Relaxed structures: P63/mmc V2GaC(0001) on Pna21 ZnSiN2(120)

8 cells of V2GaC(0001) on 1 of ZnSiN2(120), with [1-100] along [001]; the film is strained by +4.6% and −0.5% in the plane and −1.6% along its normal. The learned potential PET-MAD placed the film on the substrate, for up to three pairs of terminations. DFT then relaxed up to 6 Å on each side of the interface, with the rest of the substrate held and the rest of the film rigid, and the same atoms of each slab alone.

The interface (16 C, 16 Ga, 56 N, 28 Si, 32 V and 28 Zn atoms), relaxed in r2SCAN+rVV10:
176
Lattice="5.0186 0 0 0 12.1801 0 0 0 43.2" pbc="T T F"
N 3.226 1.044 6.785
N 2.989 9.903 6.912
N 3.272 4.251 7.136
Zn 4.835 10.136 7.176
Si 4.744 1.057 7.328
N 2.982 7.072 7.265
Zn 4.889 7.108 7.283
Si 4.873 4.071 7.373
Zn 2.453 11.615 7.568
N 0.505 2.55 7.681
Zn 2.483 2.528 7.771
N 0.779 5.401 7.779
Si 2.526 5.588 7.912
Si 2.53 8.623 7.893
N 0.499 11.882 7.994
N 0.771 8.62 8.126
N 3.276 8.717 9.515
N 2.964 5.45 9.628
Si 5.004 8.747 9.689
Si 5.011 11.761 9.701
Zn 4.991 2.558 9.833
Zn 4.988 5.671 9.783
N 3.297 11.938 9.763
N 2.979 2.573 9.896
N 0.497 10.256 10.399
N 0.784 0.885 10.533
Si 2.529 1.035 10.606
Si 2.513 4.092 10.616
Zn 2.518 7.208 10.588
Zn 2.533 10.252 10.566
N 0.488 7.388 10.674
N 0.767 4.111 10.799
N 3.28 4.243 12.168
N 2.985 0.962 12.303
Zn 0 1.159 12.385
Si 5.015 4.251 12.354
Si 5.015 7.296 12.353
N 3.28 7.456 12.448
Zn 0 10.291 12.379
N 2.985 10.27 12.592
N 0.476 5.775 13.066
N 0.771 8.589 13.209
Zn 2.51 2.705 13.272
Zn 2.51 5.754 13.278
Si 2.506 8.749 13.305
Si 2.506 11.793 13.304
N 0.476 2.902 13.354
N 0.771 11.801 13.49
N 3.28 11.934 14.848
Si 5.015 2.806 15.034
N 2.985 8.653 14.984
Si 5.015 11.942 15.034
N 3.28 2.966 15.129
Zn 0 5.801 15.06
Zn 0 8.85 15.066
N 2.985 5.78 15.272
N 0.476 1.286 15.747
N 0.771 4.099 15.89
Zn 2.51 1.264 15.959
Si 2.506 4.26 15.985
Si 2.506 7.304 15.984
Zn 2.51 10.396 15.953
N 0.476 10.593 16.035
N 0.771 7.312 16.171
N 3.28 7.445 17.529
Zn 0 1.312 17.741
N 2.985 4.164 17.665
Zn 0 4.361 17.747
Si 5.015 7.453 17.715
Si 5.015 10.497 17.714
N 3.28 10.657 17.809
N 2.985 1.291 17.953
N 0.476 8.976 18.427
Zn 2.51 5.907 18.634
Zn 2.51 8.955 18.64
N 0.771 11.79 18.571
Si 2.506 2.814 18.665
N 0.476 6.104 18.715
Si 2.506 11.95 18.666
N 0.771 2.822 18.851
N 3.277 2.95 20.228
N 2.99 11.866 20.347
Si 0.002 2.96 20.404
Si 0.003 6.01 20.396
Zn 0.002 9.009 20.419
Zn 0.001 12.057 20.422
N 3.281 6.156 20.479
N 2.989 8.988 20.603
N 0.489 4.485 21.109
N 0.771 7.312 21.236
Zn 2.507 1.405 21.333
Zn 2.511 4.48 21.315
Si 2.501 7.471 21.305
Si 2.504 10.503 21.327
N 0.472 1.61 21.412
N 0.773 10.529 21.506
N 3.301 10.626 22.863
N 3.02 7.388 22.956
Si 0.019 1.504 23.108
Zn 0.003 4.51 23.11
Zn 5.016 7.597 23.139
Si 0.019 10.655 23.07
N 3.303 1.665 23.244
N 3.04 4.532 23.4
N 0.508 12.167 23.796
N 0.782 2.83 23.891
Si 2.497 2.993 24.039
Si 2.488 6.109 24.011
Zn 2.577 9.078 24.018
N 0.494 9.32 24.039
Zn 2.54 12.081 24.023
N 0.762 6.029 24.073
V 0.736 9.134 25.922
V 0.714 12.14 25.949
V 3.281 1.487 26.02
V 0.73 2.958 25.976
V 3.253 4.51 26.001
V 0.724 6.035 25.965
V 3.252 7.545 26.118
V 3.273 10.598 26.103
C 1.567 1.46 27.005
C 1.562 4.497 27.006
C 1.552 7.564 27.043
C 1.562 10.622 27.033
C 4.096 3 27.07
C 4.096 6.023 27.095
C 4.111 9.088 27.099
C 4.103 12.127 27.08
V 4.916 1.464 28.12
V 2.405 2.987 28.112
V 4.916 4.514 28.12
V 2.39 6.011 28.133
V 4.919 7.571 28.144
V 4.931 10.606 28.141
V 2.404 12.142 28.128
V 2.393 9.085 28.154
Ga 3.219 1.476 30.199
Ga 0.713 2.991 30.197
Ga 3.214 4.502 30.197
Ga 0.708 6.026 30.203
Ga 3.209 7.548 30.202
Ga 0.702 9.081 30.213
Ga 3.213 10.614 30.201
Ga 0.712 12.137 30.204
V 4.919 1.468 32.253
V 2.41 2.99 32.253
V 4.919 4.513 32.253
V 2.41 6.036 32.253
V 4.919 7.558 32.253
V 2.41 9.081 32.253
V 4.919 10.603 32.253
V 2.41 12.126 32.253
C 1.583 1.468 33.329
C 4.092 2.991 33.329
C 1.583 4.513 33.329
C 4.092 6.036 33.329
C 1.583 7.559 33.329
C 4.092 9.081 33.329
C 1.583 10.604 33.329
C 4.092 12.126 33.329
V 3.264 1.467 34.4
V 0.754 2.99 34.4
V 3.264 4.513 34.4
V 0.754 6.035 34.4
V 3.264 7.557 34.4
V 0.754 9.08 34.4
V 3.264 10.602 34.4
V 0.754 12.125 34.4
Ga 4.936 1.469 36.455
Ga 2.427 2.992 36.455
Ga 4.936 4.514 36.455
Ga 2.427 6.037 36.455
Ga 4.936 7.559 36.455
Ga 2.427 9.082 36.455
Ga 4.936 10.604 36.455
Ga 2.427 12.127 36.455

The strained slab of P63/mmc V2GaC(0001) alone (16 C, 16 Ga and 32 V atoms), relaxed in r2SCAN+rVV10:
64
Lattice="5.0186 0 0 0 12.1801 0 0 0 24" pbc="T T F"
V 3.284 1.468 6.792
V 0.775 2.991 6.792
V 3.284 4.513 6.792
V 0.775 6.036 6.792
V 3.284 7.559 6.792
V 0.775 9.081 6.792
V 3.284 10.604 6.792
V 0.775 12.126 6.792
C 1.59 1.468 7.787
C 4.099 2.991 7.787
C 1.59 4.513 7.787
C 4.099 6.036 7.787
C 1.59 7.558 7.787
C 4.099 9.081 7.787
C 1.59 10.604 7.787
C 4.099 12.126 7.787
V 4.919 1.468 8.893
V 2.41 2.991 8.893
V 4.919 4.513 8.893
V 2.41 6.036 8.893
V 4.919 7.558 8.893
V 2.41 9.081 8.893
V 4.919 10.603 8.893
V 2.41 12.126 8.893
Ga 3.223 1.468 10.966
Ga 0.713 2.99 10.966
Ga 3.223 4.513 10.966
Ga 0.713 6.035 10.966
Ga 3.223 7.558 10.966
Ga 0.713 9.081 10.966
Ga 3.223 10.603 10.966
Ga 0.713 12.126 10.966
V 4.927 1.467 13.017
V 2.417 2.99 13.017
V 4.927 4.512 13.017
V 2.417 6.035 13.017
V 4.927 7.557 13.017
V 2.417 9.08 13.017
V 4.927 10.602 13.017
V 2.417 12.125 13.017
C 1.59 1.468 14.092
C 4.1 2.99 14.092
C 1.59 4.513 14.092
C 4.1 6.035 14.092
C 1.59 7.558 14.092
C 4.1 9.08 14.092
C 1.59 10.603 14.092
C 4.1 12.125 14.092
V 3.272 1.467 15.164
V 0.762 2.989 15.164
V 3.272 4.512 15.164
V 0.762 6.034 15.164
V 3.272 7.557 15.164
V 0.762 9.079 15.164
V 3.272 10.602 15.164
V 0.762 12.124 15.164
Ga 4.944 1.469 17.218
Ga 2.435 2.991 17.218
Ga 4.944 4.514 17.218
Ga 2.435 6.036 17.218
Ga 4.944 7.559 17.218
Ga 2.435 9.081 17.218
Ga 4.944 10.604 17.218
Ga 2.435 12.126 17.218
